Relaxed structures: amorphous Ta50Te50 oxide

A learned potential made each cell by melting and quenching, and DFT then relaxed it at 0 K.

A cell of the glass, with its volume free (O72Ta16Te16), relaxed in r2SCAN+rVV10:
104
Lattice="11.4686 0 0 0 11.4686 0 0 0 11.4686" pbc="T T T"
Te 2.108 3.9 0.142
O 0.909 5.342 0.084
O 10.589 7.569 0.106
Te 8.66 11.391 0.109
O 0.784 11.099 0.171
O 10.059 1.22 0.484
O 7.468 3.344 0.477
O 9.608 4.765 0.614
Ta 0.176 9.253 0.715
O 1.156 2.412 0.846
O 9.92 10.055 0.829
O 4.194 0.166 1.146
O 3.617 6.508 1.143
Ta 10.874 6.044 1.223
O 5.978 7.322 1.288
O 6.351 10.357 1.626
Te 7.298 4.723 1.746
O 0.89 7.586 1.728
O 2.846 4.052 1.849
Te 7.073 8.637 2.026
O 5.461 4.586 2.222
O 0.846 9.888 2.446
O 0.171 4.667 2.502
Ta 3.817 5.523 2.713
Te 5.115 0.045 2.846
O 6.397 1.405 2.752
O 9.949 6.792 2.779
Te 1.555 0.656 2.908
Te 9.993 2.393 3.065
O 3.247 8.658 3.106
O 11.116 0.79 3.18
O 7.828 3.688 3.241
O 3.782 1.533 3.294
O 2.057 6.216 3.518
Te 1.453 8.145 3.5
O 5.98 8.89 3.666
O 1.585 2.357 3.918
O 8.777 1.426 4.137
O 4.633 6.551 4.134
Ta 0.87 4.556 4.245
O 3.015 4.311 4.392
Ta 6.997 2.305 4.516
O 10.65 3.376 4.489
O 1.956 11.219 4.546
O 9.671 9.101 4.606
Ta 9.727 7.145 4.695
O 5.298 3.158 4.772
O 8.041 6.558 4.761
Ta 4.451 8.422 4.756
Te 3.422 2.524 4.922
O 11.302 5.957 4.913
O 6.371 0.687 5.327
O 2.647 8.378 5.53
Te 10.363 10.678 5.497
O 4.291 10.219 5.694
O 7.735 3.3 6.03
O 1.101 3.682 6.085
Te 6.018 5.891 6.133
O 0.432 9.859 6.21
O 5.535 7.72 6.274
Ta 2.363 10.304 6.269
O 10.085 7.454 6.641
O 10.537 1.474 6.804
Te 6.229 11.034 6.937
O 10.162 4.547 7.132
O 9.402 10.56 7.114
O 2.345 0.468 7.253
O 7.547 5.917 7.339
Te 11.419 3.08 7.446
O 4.884 5.383 7.573
O 4.907 0.605 7.694
O 7.473 0.755 7.72
Ta 8.254 4.15 7.665
O 3.496 3.13 7.924
O 2.483 9.365 7.991
O 0.965 6.468 8.289
Te 10.558 6.91 8.349
Ta 9.265 0.662 8.41
O 9.27 2.658 8.519
O 6.614 3.496 8.498
Ta 3.371 1.349 8.724
O 11.236 8.591 8.88
Ta 4.902 3.976 9.011
O 6.238 9.857 9.015
Ta 1.741 8.127 9.137
O 10.957 0.569 9.315
O 8.629 4.797 9.568
Te 7.553 8.644 9.589
O 1.818 1.795 9.746
O 3.275 7.185 9.763
O 8.868 10.614 9.781
O 4.609 2.324 9.971
O 6.266 7.272 9.96
O 3.561 11.245 9.953
O 8.357 1.469 10.215
O 10.928 3.108 10.438
O 4.81 5.177 10.501
Ta 9.09 3.337 10.628
O 1.489 8.846 10.833
Ta 0.327 1.252 10.867
Te 5.053 10.854 10.991
Ta 4.679 7.109 11.051
O 4.512 9.07 11.267
O 7.591 9.101 11.41

A cell of the glass, with its volume free (O72Ta16Te16), relaxed in r2SCAN+rVV10:
104
Lattice="11.4688 0 0 0 11.4688 0 0 0 11.4688" pbc="T T T"
O 7.967 5.828 0.208
O 1.723 2.832 0.303
O 4.299 2.682 0.379
Te 8.312 3.943 0.353
O 1.074 10.175 0.447
Ta 1.079 0.756 0.614
O 2.547 7.211 0.604
Te 4.691 0.719 0.699
Ta 7.15 9.969 0.697
O 7.355 8.146 0.941
O 5.101 6.879 1.147
O 11.378 7.521 1.066
O 10.708 0.254 1.388
O 6.182 4.471 1.378
O 3.013 0.39 1.474
O 3.216 4.648 1.589
O 5.641 10.511 1.631
Te 6.829 6.401 1.719
O 0.223 4.785 1.898
O 5.543 1.612 2.161
O 0.938 1.764 2.247
Ta 3.364 6.644 2.167
Te 10.218 10.088 2.151
Ta 1.603 3.551 2.293
O 8.755 4.554 2.282
O 8.386 10.432 2.25
Ta 4.855 3.476 2.417
Ta 11.305 6.546 2.708
O 9.402 7.463 2.963
O 1.748 6.369 3.096
O 3.619 8.362 3.127
O 3.235 2.761 3.223
O 4.621 5.491 3.454
O 10.157 2.505 3.595
Te 3.515 10.096 3.783
O 0.237 8.098 3.885
O 10.584 10.715 4.043
O 5.806 3.405 4.057
Te 9.03 4.104 4.08
O 10.411 5.386 4.127
O 1.216 3.793 4.215
O 6.874 8.478 4.309
Ta 8.457 7.543 4.582
O 1.865 10.075 4.635
O 7.869 5.78 4.772
O 8.394 0.814 4.932
Ta 10.456 1.136 4.852
O 0.853 1.274 4.949
Te 6.667 0.204 4.973
Te 5.175 5.004 5.272
Ta 0.165 9.315 5.287
Te 2.215 2.706 5.385
O 4.49 9.8 5.381
O 9.817 8.505 5.601
O 4.921 7.031 5.679
O 3.501 4.371 5.789
Ta 5.839 8.563 6.132
O 5.756 1.357 6.21
O 6.962 10.336 6.252
O 10.131 2.102 6.383
O 0.301 5.756 6.386
O 7.669 7.703 6.633
O 10.964 10.84 6.552
O 0.913 8.443 6.769
O 1.098 3.223 6.872
Te 10.83 3.944 7.156
O 6.723 3.457 7.422
O 2 11.31 7.66
Ta 0.606 6.832 7.812
Te 8.888 8.712 7.808
O 5.549 8.684 8.011
Ta 5.699 1.873 8.082
Te 0.05 0.099 8.25
O 10.155 7.392 8.159
Te 7.529 4.929 8.314
O 2.413 6.436 8.257
O 4.564 0.312 8.427
O 6.011 5.93 8.415
O 10.572 2.818 8.758
O 11.456 5.018 8.753
O 9.474 11.308 8.925
O 7.139 1.161 9.007
O 4.544 2.896 9.129
Te 3.119 10.782 9.087
O 1.89 2.922 9.278
O 7.916 8.049 9.274
O 0.287 9.988 9.293
Te 5.931 7.907 9.747
O 7.559 3.898 9.925
O 0.835 7.497 9.892
O 3.919 8.077 9.933
Te 8.777 1.148 10.032
Ta 0.268 3.541 10.199
Ta 2.707 6.653 10.158
O 4.056 5.291 10.313
O 2.499 0.522 10.4
Ta 3.221 3.584 10.47
O 6.16 9.692 10.503
O 11.412 1.529 10.741
O 1.631 4.959 10.672
Ta 0.045 8.856 11.059
O 10.128 4.089 11.223
O 7.899 0.124 11.332
O 9.795 9.42 11.355
